Relaxed surfaces of Mo3Zn2O8 (P63mc)

Miller indices refer to the conventional cell with roughly a = 5.8 Å, c = 9.9 Å. A slab's termination, or an adsorbate's site, needn't be the most stable one. Unless it was free, the lattice is the bulk crystal's, which may come from another functional.

A (10-10) slab (12 Mo, 32 O and 8 Zn atoms), relaxed in r2SCAN+rVV10:
52
Lattice="5.7496 0 0 0 9.8777 0 0 0 24.653" pbc="T T F"
O 1.524 3.621 7.327
O 4.226 3.621 7.327
Zn 0 4.421 8.076
O 2.875 6.485 8.07
Mo 2.875 2.843 8.218
O 0 6.327 8.397
Zn 0 0.438 8.733
O 1.558 1.372 8.85
O 4.192 1.372 8.85
Mo 1.585 7.239 9.263
Mo 4.165 7.239 9.263
O 0 8.561 9.532
O 2.875 3.945 9.828
O 2.875 8.703 9.822
O 0 3.596 9.961
Mo 1.636 2.456 10.496
Mo 4.114 2.456 10.496
O 1.442 6.1 10.723
O 4.308 6.1 10.723
O 2.875 1.267 11.426
O 0 1.36 11.406
Mo 2.875 7.375 11.363
Zn 0 5.003 11.58
Zn 0 9.35 11.572
O 1.354 3.557 12.306
O 4.396 3.557 12.306
O 1.521 8.496 12.347
O 4.228 8.496 12.347
Zn 2.875 0.065 13.073
Zn 2.875 4.411 13.081
O 0 6.206 13.227
O 2.875 6.298 13.247
Mo 0 2.436 13.29
O 1.433 1.161 13.93
O 4.317 1.161 13.93
Mo 1.239 7.395 14.157
Mo 4.511 7.395 14.157
O 2.875 8.535 14.692
O 0 3.764 14.831
O 0 8.884 14.825
O 2.875 3.623 15.121
Mo 1.29 2.3 15.39
Mo 4.46 2.3 15.39
O 1.317 6.31 15.803
O 4.432 6.31 15.803
Zn 2.875 5.377 15.92
O 2.875 1.388 16.256
Mo 0 7.782 16.435
O 0 1.546 16.583
Zn 2.875 9.36 16.577
O 1.351 8.56 17.326
O 4.399 8.56 17.326

A (10-10) slab with CO added as an adsorbate (1 C, 24 Mo, 65 O and 16 Zn atoms), relaxed in r2SCAN+rVV10 with the first 52 atoms held:
106
Lattice="5.7496 9.8777 0 -5.7496 9.8777 0 0 0 24.653" pbc="T T F"
O -1.524 3.621 6.077
O 1.524 3.621 6.077
O -1.524 13.499 6.077
O 1.524 13.499 6.077
Zn 0 4.421 6.826
O -2.875 6.485 6.82
O 2.875 6.485 6.82
Zn 0 14.298 6.826
Mo -2.875 12.721 6.968
Mo 2.875 12.721 6.968
O 0 6.327 7.147
O 0 16.205 7.147
Zn 0 0.438 7.483
Zn 0 10.316 7.483
O -4.192 11.249 7.6
O -1.558 11.249 7.6
O 1.558 11.249 7.6
O 4.192 11.249 7.6
Mo -4.165 7.239 8.013
Mo -1.585 7.239 8.013
Mo 1.585 7.239 8.013
Mo 4.165 7.239 8.013
O 0 8.561 8.282
O 0 18.439 8.282
O -2.875 8.703 8.572
O 2.875 8.703 8.572
O -2.875 13.822 8.578
O 2.875 13.822 8.578
O 0 3.596 8.711
O 0 13.474 8.711
Mo -4.114 12.334 9.246
Mo -1.636 12.334 9.246
Mo 1.636 12.334 9.246
Mo 4.114 12.334 9.246
O -1.442 6.1 9.473
O 1.442 6.1 9.473
O -1.442 15.978 9.473
O 1.442 15.978 9.473
Mo -2.875 7.375 10.113
Mo 2.875 7.375 10.113
O 0 1.36 10.156
O -2.875 11.145 10.176
O 2.875 11.145 10.176
O 0 11.237 10.156
Zn 0 5.003 10.33
Zn 0 9.35 10.322
Zn 0 14.881 10.33
Zn 0 19.228 10.322
O -1.354 3.557 11.056
O 1.354 3.557 11.056
O -1.354 13.435 11.056
O 1.354 13.435 11.056
O -4.23 8.496 11.106
O -1.524 8.502 11.107
O 1.519 8.489 11.102
O 4.23 8.503 11.09
Zn -2.873 9.945 11.823
Zn 2.869 9.94 11.81
Zn 2.874 14.289 11.82
Zn -2.875 14.276 11.936
O 0.012 16.102 11.91
Mo 0.005 2.431 12.042
O 0.007 6.196 11.979
O -2.871 6.3 11.989
O 2.875 6.304 11.964
Mo -0.007 12.312 12.047
O -4.305 11.043 12.684
O -1.449 11.049 12.69
O 1.417 11.021 12.677
O 4.331 11.016 12.666
Mo -1.233 7.389 12.904
Mo 1.246 7.369 12.916
Mo -1.236 17.242 12.871
Mo 1.245 17.273 12.895
O 2.892 8.526 13.432
O -2.887 8.508 13.465
O -0.017 3.746 13.595
O 0.007 8.867 13.58
O 0.012 13.629 13.594
O 0.011 18.702 13.593
O 2.876 13.442 13.871
O -2.889 13.535 13.981
Mo -1.281 2.256 14.14
Mo 1.279 12.145 14.146
Mo 1.296 2.297 14.152
Mo -1.305 12.183 14.157
O -1.377 16.068 14.315
O -1.302 6.275 14.539
O 1.355 16.059 14.478
O 1.345 6.318 14.551
Zn -2.806 5.291 14.667
O -2.882 11.238 15.018
O 2.885 11.2 15.004
Zn 2.852 5.375 15.133
Mo -0.032 7.761 15.188
Mo 0.078 17.388 15.158
O 0.012 1.492 15.325
Zn 2.801 9.305 15.283
O -0.02 11.387 15.326
Zn -2.943 9.337 15.351
O -4.5 8.494 16.068
O -1.428 8.48 16.07
O 1.282 8.586 16.098
O 4.15 8.152 16.21
C -1.342 16.765 16.611
O 3.503 6.07 16.897

A (10-10) slab with CO added as an adsorbate (1 C, 24 Mo, 65 O and 16 Zn atoms), relaxed in r2SCAN+rVV10 with the first 52 atoms held:
106
Lattice="5.7496 9.8777 0 -5.7496 9.8777 0 0 0 24.653" pbc="T T F"
O -1.524 3.621 6.077
O 1.524 3.621 6.077
O -1.524 13.499 6.077
O 1.524 13.499 6.077
Zn 0 4.421 6.826
O -2.875 6.485 6.82
O 2.875 6.485 6.82
Zn 0 14.298 6.826
Mo -2.875 12.721 6.968
Mo 2.875 12.721 6.968
O 0 6.327 7.147
O 0 16.205 7.147
Zn 0 0.438 7.483
Zn 0 10.316 7.483
O -4.192 11.249 7.6
O -1.558 11.249 7.6
O 1.558 11.249 7.6
O 4.192 11.249 7.6
Mo -4.165 7.239 8.013
Mo -1.585 7.239 8.013
Mo 1.585 7.239 8.013
Mo 4.165 7.239 8.013
O 0 8.561 8.282
O 0 18.439 8.282
O -2.875 8.703 8.572
O 2.875 8.703 8.572
O -2.875 13.822 8.578
O 2.875 13.822 8.578
O 0 3.596 8.711
O 0 13.474 8.711
Mo -4.114 12.334 9.246
Mo -1.636 12.334 9.246
Mo 1.636 12.334 9.246
Mo 4.114 12.334 9.246
O -1.442 6.1 9.473
O 1.442 6.1 9.473
O -1.442 15.978 9.473
O 1.442 15.978 9.473
Mo -2.875 7.375 10.113
Mo 2.875 7.375 10.113
O 0 1.36 10.156
O -2.875 11.145 10.176
O 2.875 11.145 10.176
O 0 11.237 10.156
Zn 0 5.003 10.33
Zn 0 9.35 10.322
Zn 0 14.881 10.33
Zn 0 19.228 10.322
O -1.354 3.557 11.056
O 1.354 3.557 11.056
O -1.354 13.435 11.056
O 1.354 13.435 11.056
O -4.227 8.499 11.097
O -1.519 8.493 11.1
O 1.524 8.495 11.1
O 4.228 8.501 11.099
Zn -2.867 9.943 11.82
Zn 2.908 9.964 11.843
Zn -2.873 14.288 11.828
Zn 2.87 14.286 11.833
O 0.001 6.21 11.978
O -2.873 6.301 11.998
O 2.874 6.298 12.002
Mo 0.006 12.309 12.04
O 0 16.087 11.979
Mo -0.015 2.439 12.052
O -1.428 11.035 12.682
O 1.435 11.026 12.68
O -4.322 11.051 12.662
O 4.31 11.108 12.712
Mo -1.24 7.392 12.909
Mo 1.24 7.398 12.907
Mo -1.238 17.277 12.906
Mo 1.239 17.277 12.905
O -2.873 8.538 13.443
O 2.875 8.541 13.443
O 0.077 3.792 13.52
O -0.007 8.881 13.583
O 0.014 13.635 13.584
O 0 18.768 13.57
O 2.851 13.508 13.806
O -2.84 13.499 13.89
Mo 1.321 2.296 14.134
Mo -1.269 12.172 14.144
Mo 1.315 12.177 14.13
Mo -1.233 2.377 14.223
Zn -2.888 5.368 14.645
O -1.321 6.309 14.555
O 1.32 6.313 14.562
O -1.316 16.202 14.558
O 1.316 16.2 14.556
Zn 2.882 5.381 14.665
O -2.855 11.256 15.012
O 2.89 11.297 15.03
Mo 0.01 7.785 15.194
Mo 0 17.672 15.186
O 0.08 1.429 15.284
Zn -2.87 9.352 15.333
Zn 2.886 9.391 15.316
O 0.023 11.441 15.345
C -1.09 3.702 16.13
O -1.347 8.546 16.087
O -4.395 8.555 16.085
O 1.359 8.577 16.066
O 4.399 8.573 16.076
O -0.829 4.218 17.098

A (10-10) slab with CO added as an adsorbate (1 C, 24 Mo, 65 O and 16 Zn atoms), relaxed in r2SCAN+rVV10 with the first 52 atoms held:
106
Lattice="5.7496 9.8777 0 -5.7496 9.8777 0 0 0 24.653" pbc="T T F"
O -1.524 3.621 6.077
O 1.524 3.621 6.077
O -1.524 13.499 6.077
O 1.524 13.499 6.077
Zn 0 4.421 6.826
O -2.875 6.485 6.82
O 2.875 6.485 6.82
Zn 0 14.298 6.826
Mo -2.875 12.721 6.968
Mo 2.875 12.721 6.968
O 0 6.327 7.147
O 0 16.205 7.147
Zn 0 0.438 7.483
Zn 0 10.316 7.483
O -4.192 11.249 7.6
O -1.558 11.249 7.6
O 1.558 11.249 7.6
O 4.192 11.249 7.6
Mo -4.165 7.239 8.013
Mo -1.585 7.239 8.013
Mo 1.585 7.239 8.013
Mo 4.165 7.239 8.013
O 0 8.561 8.282
O 0 18.439 8.282
O -2.875 8.703 8.572
O 2.875 8.703 8.572
O -2.875 13.822 8.578
O 2.875 13.822 8.578
O 0 3.596 8.711
O 0 13.474 8.711
Mo -4.114 12.334 9.246
Mo -1.636 12.334 9.246
Mo 1.636 12.334 9.246
Mo 4.114 12.334 9.246
O -1.442 6.1 9.473
O 1.442 6.1 9.473
O -1.442 15.978 9.473
O 1.442 15.978 9.473
Mo -2.875 7.375 10.113
Mo 2.875 7.375 10.113
O 0 1.36 10.156
O -2.875 11.145 10.176
O 2.875 11.145 10.176
O 0 11.237 10.156
Zn 0 5.003 10.33
Zn 0 9.35 10.322
Zn 0 14.881 10.33
Zn 0 19.228 10.322
O -1.354 3.557 11.056
O 1.354 3.557 11.056
O -1.354 13.435 11.056
O 1.354 13.435 11.056
O -4.229 8.495 11.095
O -1.52 8.495 11.095
O 1.521 8.497 11.101
O 4.229 8.497 11.101
Zn -2.875 9.938 11.819
Zn 2.875 9.941 11.822
Zn -2.875 14.29 11.822
Zn 2.875 14.284 11.887
Mo -0.002 2.436 12.04
O 0.001 6.204 11.969
O -2.875 6.301 11.977
O 2.875 6.297 12
Mo 0.002 12.314 12.039
O -0.001 16.082 11.968
O -4.321 11.032 12.677
O -1.428 11.032 12.677
O 1.439 11.042 12.685
O 4.311 11.042 12.685
Mo -1.247 7.379 12.901
Mo 1.235 7.393 12.905
Mo -1.235 17.27 12.905
Mo 1.247 17.257 12.901
O -2.875 8.53 13.433
O 2.875 8.527 13.447
O 0.007 3.762 13.585
O -0.015 8.871 13.575
O -0.007 13.639 13.585
O 0.015 18.749 13.576
O -2.875 13.486 13.872
O 2.875 13.526 13.904
Mo -1.294 2.307 14.141
Mo 1.289 2.289 14.138
Mo -1.289 12.166 14.138
Mo 1.294 12.184 14.141
O -1.344 6.283 14.505
O 1.345 16.159 14.504
Zn 2.874 5.369 14.647
O 1.311 6.295 14.554
O -1.311 16.172 14.553
Zn -2.874 5.334 14.953
O -2.875 11.24 15.003
O 2.875 11.269 15.017
Mo 0 7.752 15.175
Mo 0.001 17.628 15.175
O -0.006 1.55 15.338
Zn -2.875 9.332 15.324
Zn 2.876 9.352 15.327
O 0.006 11.427 15.337
O -4.371 8.471 16.091
O -1.377 8.474 16.091
O 1.339 8.557 16.068
O 4.412 8.555 16.069
C -2.862 5.335 17.031
O -2.844 5.636 18.109

A (10-10) slab with CO added as an adsorbate (1 C, 24 Mo, 65 O and 16 Zn atoms), relaxed in r2SCAN+rVV10 with the first 52 atoms held:
106
Lattice="5.7496 9.8777 0 -5.7496 9.8777 0 0 0 24.653" pbc="T T F"
O -1.524 3.621 6.077
O 1.524 3.621 6.077
O -1.524 13.499 6.077
O 1.524 13.499 6.077
Zn 0 4.421 6.826
O -2.875 6.485 6.82
O 2.875 6.485 6.82
Zn 0 14.298 6.826
Mo -2.875 12.721 6.968
Mo 2.875 12.721 6.968
O 0 6.327 7.147
O 0 16.205 7.147
Zn 0 0.438 7.483
Zn 0 10.316 7.483
O -4.192 11.249 7.6
O -1.558 11.249 7.6
O 1.558 11.249 7.6
O 4.192 11.249 7.6
Mo -4.165 7.239 8.013
Mo -1.585 7.239 8.013
Mo 1.585 7.239 8.013
Mo 4.165 7.239 8.013
O 0 8.561 8.282
O 0 18.439 8.282
O -2.875 8.703 8.572
O 2.875 8.703 8.572
O -2.875 13.822 8.578
O 2.875 13.822 8.578
O 0 3.596 8.711
O 0 13.474 8.711
Mo -4.114 12.334 9.246
Mo -1.636 12.334 9.246
Mo 1.636 12.334 9.246
Mo 4.114 12.334 9.246
O -1.442 6.1 9.473
O 1.442 6.1 9.473
O -1.442 15.978 9.473
O 1.442 15.978 9.473
Mo -2.875 7.375 10.113
Mo 2.875 7.375 10.113
O 0 1.36 10.156
O -2.875 11.145 10.176
O 2.875 11.145 10.176
O 0 11.237 10.156
Zn 0 5.003 10.33
Zn 0 9.35 10.322
Zn 0 14.881 10.33
Zn 0 19.228 10.322
O -1.354 3.557 11.056
O 1.354 3.557 11.056
O -1.354 13.435 11.056
O 1.354 13.435 11.056
O -4.223 8.508 11.119
O -1.507 8.485 11.128
O 1.507 8.485 11.128
O 4.223 8.508 11.119
Zn -2.877 9.951 11.817
Zn 2.878 9.951 11.817
Zn -2.882 14.3 11.814
Zn 2.882 14.299 11.815
Mo 0 2.428 12.043
O 0 6.114 12.003
O -2.884 6.315 12.012
O 2.884 6.315 12.012
Mo 0 12.306 12.032
O -0.001 16.11 11.995
O -4.317 11.024 12.676
O -1.427 11.019 12.667
O 1.427 11.019 12.667
O 4.318 11.024 12.676
Mo -1.24 7.395 12.892
Mo 1.24 7.395 12.892
Mo -1.237 17.298 12.93
Mo 1.237 17.298 12.929
O -2.87 8.524 13.51
O 2.87 8.523 13.511
O 0 3.738 13.593
O 0 8.864 13.563
O 0 13.638 13.567
O 0 18.783 13.611
O -2.872 13.485 13.85
O 2.872 13.485 13.85
Mo -1.292 2.285 14.141
Mo 1.292 2.284 14.141
Mo -1.297 12.175 14.12
Mo 1.297 12.175 14.12
O -1.329 6.152 14.541
O 1.331 6.155 14.541
O -1.294 16.205 14.581
O 1.297 16.207 14.58
Zn -2.951 5.329 14.656
Zn 2.952 5.329 14.654
Mo -0.001 7.526 14.98
O -2.86 11.266 15.04
O 2.86 11.267 15.04
Mo 0 17.673 15.211
O 0 1.507 15.319
O 0 11.412 15.294
Zn -2.857 9.383 15.361
Zn 2.855 9.384 15.361
O -4.353 8.532 16.103
O 4.354 8.536 16.101
O -1.093 8.816 16.204
O 1.091 8.82 16.204
C -0.001 9.372 16.811
O -0.003 10.101 17.748

A (10-10) slab (24 Mo, 64 O and 16 Zn atoms), relaxed in HSE06+D4 with the first 52 atoms held:
104
Lattice="5.7496 9.8777 0 -5.7496 9.8777 0 0 0 24.653" pbc="T T F"
O -1.524 3.621 6.077
O 1.524 3.621 6.077
O -1.524 13.499 6.077
O 1.524 13.499 6.077
Zn 0 4.421 6.826
O -2.875 6.485 6.82
O 2.875 6.485 6.82
Zn 0 14.298 6.826
Mo -2.875 12.721 6.968
Mo 2.875 12.721 6.968
O 0 6.327 7.147
O 0 16.205 7.147
Zn 0 0.438 7.483
Zn 0 10.316 7.483
O -4.192 11.249 7.6
O -1.558 11.249 7.6
O 1.558 11.249 7.6
O 4.192 11.249 7.6
Mo -4.165 7.239 8.013
Mo -1.585 7.239 8.013
Mo 1.585 7.239 8.013
Mo 4.165 7.239 8.013
O 0 8.561 8.282
O 0 18.439 8.282
O -2.875 8.703 8.572
O 2.875 8.703 8.572
O -2.875 13.822 8.578
O 2.875 13.822 8.578
O 0 3.596 8.711
O 0 13.474 8.711
Mo -4.114 12.334 9.246
Mo -1.636 12.334 9.246
Mo 1.636 12.334 9.246
Mo 4.114 12.334 9.246
O -1.442 6.1 9.473
O 1.442 6.1 9.473
O -1.442 15.978 9.473
O 1.442 15.978 9.473
Mo -2.875 7.375 10.113
Mo 2.875 7.375 10.113
O 0 1.36 10.156
O -2.875 11.145 10.176
O 2.875 11.145 10.176
O 0 11.237 10.156
Zn 0 5.003 10.33
Zn 0 9.35 10.322
Zn 0 14.881 10.33
Zn 0 19.228 10.322
O -1.354 3.557 11.056
O 1.354 3.557 11.056
O -1.354 13.435 11.056
O 1.354 13.435 11.056
O -4.225 8.482 11.077
O -1.525 8.482 11.077
O 1.525 8.482 11.077
O 4.225 8.482 11.077
Zn -2.875 9.939 11.821
Zn 2.875 9.939 11.821
Zn -2.875 14.298 11.813
Zn 2.875 14.298 11.813
Mo 0 2.444 12.021
O 0 6.232 11.969
O -2.875 6.308 11.982
O 2.875 6.308 11.982
Mo 0 12.321 12.021
O 0 16.11 11.969
O -4.331 11.064 12.656
O -1.419 11.064 12.656
O 1.419 11.064 12.656
O 4.331 11.064 12.656
Mo -1.238 7.399 12.882
Mo 1.238 7.399 12.882
Mo -1.238 17.277 12.882
Mo 1.238 17.277 12.882
O -2.875 8.527 13.403
O 2.875 8.527 13.403
O 0 8.876 13.536
O 0 18.753 13.536
O 0 3.757 13.551
O 0 13.635 13.551
O -2.875 13.504 13.866
O 2.875 13.504 13.866
Mo -1.283 2.31 14.106
Mo 1.283 2.31 14.106
Mo -1.283 12.188 14.106
Mo 1.283 12.188 14.106
O -1.313 6.326 14.519
O 1.313 6.326 14.519
O -1.313 16.203 14.519
O 1.313 16.203 14.519
Zn -2.875 5.393 14.655
Zn 2.875 5.393 14.655
O -2.875 11.279 14.948
O 2.875 11.279 14.948
Mo 0 7.784 15.129
Mo 0 17.661 15.129
O 0 1.57 15.292
Zn -2.875 9.37 15.302
Zn 2.875 9.37 15.302
O 0 11.448 15.292
O -4.411 8.552 16.019
O -1.339 8.552 16.019
O 1.339 8.552 16.019
O 4.411 8.552 16.019

A (10-10) slab with CO added as an adsorbate (1 C, 24 Mo, 65 O and 16 Zn atoms), relaxed in HSE06+D4 with the first 52 atoms held:
106
Lattice="5.7496 9.8777 0 -5.7496 9.8777 0 0 0 24.653" pbc="T T F"
O -1.524 3.621 6.077
O 1.524 3.621 6.077
O -1.524 13.499 6.077
O 1.524 13.499 6.077
Zn 0 4.421 6.826
O -2.875 6.485 6.82
O 2.875 6.485 6.82
Zn 0 14.298 6.826
Mo -2.875 12.721 6.968
Mo 2.875 12.721 6.968
O 0 6.327 7.147
O 0 16.205 7.147
Zn 0 0.438 7.483
Zn 0 10.316 7.483
O -4.192 11.249 7.6
O -1.558 11.249 7.6
O 1.558 11.249 7.6
O 4.192 11.249 7.6
Mo -4.165 7.239 8.013
Mo -1.585 7.239 8.013
Mo 1.585 7.239 8.013
Mo 4.165 7.239 8.013
O 0 8.561 8.282
O 0 18.439 8.282
O -2.875 8.703 8.572
O 2.875 8.703 8.572
O -2.875 13.822 8.578
O 2.875 13.822 8.578
O 0 3.596 8.711
O 0 13.474 8.711
Mo -4.114 12.334 9.246
Mo -1.636 12.334 9.246
Mo 1.636 12.334 9.246
Mo 4.114 12.334 9.246
O -1.442 6.1 9.473
O 1.442 6.1 9.473
O -1.442 15.978 9.473
O 1.442 15.978 9.473
Mo -2.875 7.375 10.113
Mo 2.875 7.375 10.113
O 0 1.36 10.156
O -2.875 11.145 10.176
O 2.875 11.145 10.176
O 0 11.237 10.156
Zn 0 5.003 10.33
Zn 0 9.35 10.322
Zn 0 14.881 10.33
Zn 0 19.228 10.322
O -1.354 3.557 11.056
O 1.354 3.557 11.056
O -1.354 13.435 11.056
O 1.354 13.435 11.056
O -4.225 8.482 11.075
O -1.525 8.482 11.075
O 1.525 8.483 11.079
O 4.224 8.484 11.079
Zn -2.875 9.934 11.816
Zn 2.875 9.938 11.82
Zn -2.875 14.301 11.8
Zn 2.875 14.297 11.861
Mo -0.001 2.444 12.019
O 0.002 6.231 11.96
O -2.876 6.312 11.967
O 2.874 6.308 11.984
Mo 0.002 12.321 12.019
O -0.003 16.109 11.961
O -4.335 11.058 12.653
O -1.415 11.058 12.653
O 1.423 11.065 12.658
O 4.327 11.066 12.659
Mo -1.245 7.387 12.879
Mo 1.235 7.397 12.879
Mo -1.236 17.275 12.879
Mo 1.243 17.265 12.88
O -2.875 8.523 13.397
O 2.874 8.521 13.406
O -0.013 8.866 13.535
O 0.011 18.744 13.536
O 0.006 3.755 13.552
O -0.005 13.632 13.552
O -2.875 13.491 13.865
O 2.875 13.519 13.89
Mo -1.286 2.314 14.106
Mo 1.283 2.301 14.103
Mo -1.282 12.178 14.103
Mo 1.287 12.191 14.106
O -1.331 6.299 14.474
O 1.308 6.315 14.517
O -1.31 16.193 14.517
O 1.331 16.181 14.479
Zn 2.874 5.385 14.63
Zn -2.876 5.356 14.883
O -2.874 11.26 14.946
O 2.875 11.279 14.955
Mo -0.004 7.758 15.119
Mo 0.001 17.637 15.12
O -0.004 1.577 15.298
Zn -2.876 9.347 15.296
Zn 2.873 9.36 15.302
O 0.005 11.451 15.296
O -4.39 8.484 16.033
O -1.366 8.475 16.033
O 4.419 8.547 16.014
O 1.324 8.551 16.013
C -2.871 5.455 17.058
O -2.875 5.75 18.132
